Relaxed structures from a DFT study of Sc(cyclo[C(CH2)CHCHCHCH])(MeCp) adsorbed on Sc/Si-terminated ScSi(010) (axes c < a < b)

They can include metastable forms and reference structures, such as a clean host or a free molecule. Learned potentials proposed many of the starting structures, and made any amorphous part.

A slab (C12H13Sc45Si44), relaxed in rev-vdW-DF2 with the first 44 atoms held:
114
Lattice="13.552 0 0 -4.034 11.804 0 0 0 27.5" pbc="T T F"
Sc 0.741 0.536 6
Sc 8.998 1.61 6
Sc 3.703 2.683 6
Sc 11.96 3.756 6
Sc 6.666 4.829 6
Sc 1.371 5.902 6
Sc 9.628 6.975 6
Sc 4.334 8.048 6
Sc -0.961 9.121 6
Sc 7.296 10.194 6
Sc 2.001 11.267 6
Si 3.388 0 6.562
Si 11.645 1.073 6.562
Si 6.35 2.146 6.562
Si 1.056 3.219 6.562
Si 9.313 4.292 6.562
Si 4.018 5.365 6.562
Si -1.276 6.439 6.562
Si 6.981 7.512 6.562
Si 1.686 8.585 6.562
Si 9.943 9.658 6.562
Si 4.649 10.731 6.562
Si 10.164 0 8.182
Si 4.869 1.073 8.182
Si -0.425 2.146 8.182
Si 7.832 3.219 8.182
Si 2.537 4.292 8.182
Si 10.794 5.365 8.182
Si 5.5 6.439 8.182
Si 0.205 7.512 8.182
Si 8.462 8.585 8.182
Si 3.167 9.658 8.182
Si -2.127 10.731 8.182
Sc 7.517 0.536 8.744
Sc 2.222 1.61 8.744
Sc 10.479 2.683 8.744
Sc 5.184 3.756 8.744
Sc -0.11 4.829 8.744
Sc 8.147 5.902 8.744
Sc 2.852 6.975 8.744
Sc -2.442 8.048 8.744
Sc 5.815 9.121 8.744
Sc 0.52 10.194 8.744
Sc 8.777 11.267 8.744
Sc 4.874 1.08 10.945
Sc 7.834 3.221 10.94
Sc 2.542 4.291 10.939
Sc 10.792 5.366 10.927
Sc 5.5 6.441 10.938
Sc 0.211 7.515 10.925
Sc 8.454 8.588 10.944
Sc 3.171 9.659 10.937
Sc 6.124 11.8 10.94
Sc -0.421 2.14 10.951
Sc -2.129 10.736 10.954
Si 7.517 0.539 11.495
Si 2.232 1.603 11.526
Si 10.479 2.678 11.49
Si 5.183 3.754 11.495
Si -0.107 4.833 11.481
Si 8.148 5.905 11.495
Si 2.853 6.974 11.492
Si -2.445 8.051 11.489
Si 5.818 9.128 11.499
Si 0.526 10.204 11.495
Si 8.77 11.267 11.509
Si 11.947 3.78 13.09
Si -0.942 9.11 13.086
Si 0.742 0.519 13.162
Si 9.003 1.613 13.172
Si 3.714 2.69 13.164
Si 6.668 4.831 13.164
Si 1.373 5.892 13.163
Si 9.63 6.98 13.161
Si 4.333 8.049 13.164
Si 7.281 10.199 13.177
Si 2.003 11.271 13.15
Sc 11.66 1.092 13.647
Sc 6.358 2.15 13.574
Sc 1.048 3.196 13.609
Sc 9.321 4.299 13.561
Sc 4.02 5.369 13.567
Sc -1.269 6.439 13.553
Sc 6.976 7.513 13.566
Sc 1.687 8.575 13.561
Sc 9.939 9.67 13.642
Sc 4.644 10.732 13.572
Sc 3.377 0.009 13.757
H -2.386 9.029 15.295
H 0.028 3.783 15.391
H 11.427 2.337 15.501
H -0.02 10.702 15.553
C 0.035 2.807 15.93
Sc 0.594 0.377 15.963
C 12.349 2.048 16.048
C -2.769 9.806 15.987
C -0.733 11.381 16.092
H 8.7 9.111 16.513
H 2.802 3.181 16.629
C -1.834 10.653 16.705
H 3.872 0.199 16.795
C 9.57 9.72 16.753
C 0.779 2.621 17.143
C 12.352 1.445 17.336
C 2.093 3.261 17.47
H 11.563 0.813 17.739
H 1.965 4.335 17.691
C 9.736 10.501 17.904
C -2.499 11.051 17.892
C 0.002 1.798 17.99
H 2.558 2.793 18.35
H -2.068 11.707 18.645
H 8.989 10.649 18.681
H 0.298 1.475 18.986

A slab (C12H13Sc45Si44), relaxed in rev-vdW-DF2 with the first 44 atoms held:
114
Lattice="13.552 0 0 -4.034 11.804 0 0 0 27.5" pbc="T T F"
Sc 0.741 0.536 6
Sc 8.998 1.61 6
Sc 3.703 2.683 6
Sc 11.96 3.756 6
Sc 6.666 4.829 6
Sc 1.371 5.902 6
Sc 9.628 6.975 6
Sc 4.334 8.048 6
Sc -0.961 9.121 6
Sc 7.296 10.194 6
Sc 2.001 11.267 6
Si 3.388 0 6.562
Si 11.645 1.073 6.562
Si 6.35 2.146 6.562
Si 1.056 3.219 6.562
Si 9.313 4.292 6.562
Si 4.018 5.365 6.562
Si -1.276 6.439 6.562
Si 6.981 7.512 6.562
Si 1.686 8.585 6.562
Si 9.943 9.658 6.562
Si 4.649 10.731 6.562
Si 10.164 0 8.182
Si 4.869 1.073 8.182
Si -0.425 2.146 8.182
Si 7.832 3.219 8.182
Si 2.537 4.292 8.182
Si 10.794 5.365 8.182
Si 5.5 6.439 8.182
Si 0.205 7.512 8.182
Si 8.462 8.585 8.182
Si 3.167 9.658 8.182
Si -2.127 10.731 8.182
Sc 7.517 0.536 8.744
Sc 2.222 1.61 8.744
Sc 10.479 2.683 8.744
Sc 5.184 3.756 8.744
Sc -0.11 4.829 8.744
Sc 8.147 5.902 8.744
Sc 2.852 6.975 8.744
Sc -2.442 8.048 8.744
Sc 5.815 9.121 8.744
Sc 0.52 10.194 8.744
Sc 8.777 11.267 8.744
Sc 4.871 1.073 10.926
Sc -0.437 2.147 10.943
Sc 7.83 3.219 10.944
Sc 2.545 4.296 10.945
Sc 10.799 5.365 10.94
Sc 0.218 7.512 10.93
Sc 8.47 8.597 10.934
Sc 3.171 9.656 10.946
Sc -2.132 10.728 10.935
Sc 6.125 11.802 10.945
Sc 5.494 6.436 10.96
Si 7.512 0.545 11.52
Si 2.216 1.609 11.461
Si 10.476 2.683 11.507
Si 5.188 3.757 11.5
Si -0.103 4.828 11.489
Si 8.142 5.907 11.486
Si 2.868 6.966 11.528
Si -2.44 8.046 11.488
Si 5.811 9.109 11.511
Si 0.524 10.199 11.493
Si 8.775 11.274 11.497
Si 3.697 2.659 13.043
Si 6.651 4.838 13.13
Si 1.363 5.912 13.117
Si 9.642 6.993 13.134
Si 0.746 0.553 13.165
Si 8.982 1.617 13.174
Si 11.979 3.756 13.171
Si 4.337 8.019 13.187
Si -0.958 9.126 13.157
Si 7.3 10.197 13.17
Si 2.002 11.278 13.166
Sc 3.385 0.006 13.55
Sc 11.645 1.073 13.573
Sc 1.097 3.232 13.594
Sc 9.304 4.301 13.608
Sc -1.266 6.448 13.556
Sc 6.996 7.507 13.59
Sc 1.682 8.595 13.568
Sc 9.951 9.666 13.564
Sc 4.65 10.716 13.576
Sc 6.313 2.188 13.718
Sc 3.975 5.269 14.012
H 4.978 1.935 15.653
H 10.216 4.085 15.699
Sc 6.912 4.584 15.734
H 2.576 2.878 15.892
C 3.089 3.838 15.995
C 5.497 2.815 16.096
C 2.483 5.114 16.139
H 1.417 5.324 16.09
H 9.354 6.631 16.102
C 4.501 3.935 16.196
H 8.85 1.565 16.315
C 9.312 4.386 16.263
C 4.742 5.356 16.413
C 3.496 6.057 16.371
C 8.958 5.741 16.587
H 3.374 7.12 16.561
H 5.605 5.839 16.899
H 5.863 2.471 17.079
C 8.656 3.52 17.204
C 8.838 2.039 17.31
C 8.039 5.698 17.657
H 9.795 1.799 17.803
H 8.036 1.579 17.905
C 7.861 4.334 18.036
H 7.577 6.561 18.135
H 7.21 3.974 18.832

A slab (C12H13Sc45Si44), relaxed in rev-vdW-DF2 with the first 44 atoms held:
114
Lattice="13.552 0 0 -4.034 11.804 0 0 0 27.5" pbc="T T F"
Sc 0.741 0.536 6
Sc 8.998 1.61 6
Sc 3.703 2.683 6
Sc 11.96 3.756 6
Sc 6.666 4.829 6
Sc 1.371 5.902 6
Sc 9.628 6.975 6
Sc 4.334 8.048 6
Sc -0.961 9.121 6
Sc 7.296 10.194 6
Sc 2.001 11.267 6
Si 3.388 0 6.562
Si 11.645 1.073 6.562
Si 6.35 2.146 6.562
Si 1.056 3.219 6.562
Si 9.313 4.292 6.562
Si 4.018 5.365 6.562
Si -1.276 6.439 6.562
Si 6.981 7.512 6.562
Si 1.686 8.585 6.562
Si 9.943 9.658 6.562
Si 4.649 10.731 6.562
Si 10.164 0 8.182
Si 4.869 1.073 8.182
Si -0.425 2.146 8.182
Si 7.832 3.219 8.182
Si 2.537 4.292 8.182
Si 10.794 5.365 8.182
Si 5.5 6.439 8.182
Si 0.205 7.512 8.182
Si 8.462 8.585 8.182
Si 3.167 9.658 8.182
Si -2.127 10.731 8.182
Sc 7.517 0.536 8.744
Sc 2.222 1.61 8.744
Sc 10.479 2.683 8.744
Sc 5.184 3.756 8.744
Sc -0.11 4.829 8.744
Sc 8.147 5.902 8.744
Sc 2.852 6.975 8.744
Sc -2.442 8.048 8.744
Sc 5.815 9.121 8.744
Sc 0.52 10.194 8.744
Sc 8.777 11.267 8.744
Sc 4.874 1.08 10.945
Sc 7.834 3.221 10.94
Sc 2.541 4.291 10.94
Sc 10.792 5.366 10.927
Sc 5.5 6.441 10.938
Sc 0.211 7.516 10.924
Sc 8.455 8.589 10.944
Sc 3.171 9.66 10.936
Sc 6.125 11.8 10.939
Sc -0.42 2.141 10.952
Sc -2.128 10.737 10.955
Si 7.518 0.539 11.494
Si 2.232 1.604 11.527
Si 10.478 2.678 11.49
Si 5.183 3.754 11.494
Si -0.107 4.834 11.481
Si 8.148 5.906 11.495
Si 2.853 6.974 11.492
Si -2.445 8.052 11.49
Si 5.819 9.129 11.498
Si 0.527 10.205 11.495
Si 8.771 11.268 11.511
Si 11.945 3.781 13.086
Si -0.942 9.11 13.084
Si 2.004 11.271 13.149
Si 0.744 0.522 13.163
Si 9.004 1.613 13.171
Si 3.715 2.691 13.163
Si 6.668 4.832 13.163
Si 1.373 5.894 13.161
Si 9.631 6.983 13.162
Si 4.333 8.05 13.164
Si 7.28 10.199 13.173
Sc 6.358 2.15 13.575
Sc 1.049 3.197 13.616
Sc 9.321 4.299 13.561
Sc 4.02 5.369 13.568
Sc -1.268 6.439 13.553
Sc 6.977 7.513 13.565
Sc 1.687 8.576 13.56
Sc 9.939 9.676 13.645
Sc 4.644 10.732 13.572
Sc 11.663 1.091 13.654
Sc 3.381 0.007 13.763
H -0.035 3.782 15.344
H -2.374 9.052 15.286
H 11.401 2.313 15.495
H -0.01 10.693 15.562
C 0.007 2.811 15.896
Sc 0.59 0.42 15.971
C 12.331 2.032 16.035
C -2.763 9.83 15.974
C -0.715 11.383 16.097
H 8.692 9.151 16.472
C 9.563 9.757 16.719
C -1.836 10.677 16.697
H 3.894 0.194 16.803
C 0.724 2.676 17.13
C 12.334 1.489 17.356
H 1.676 3.155 17.362
H 11.542 0.877 17.785
C 9.717 10.544 17.869
C -2.514 11.086 17.874
C -0.045 1.907 18.032
H 8.96 10.687 18.636
H -2.087 11.742 18.628
C 0.256 1.714 19.486
H 1.323 1.863 19.703
H -0.038 0.722 19.854
H -0.304 2.458 20.076
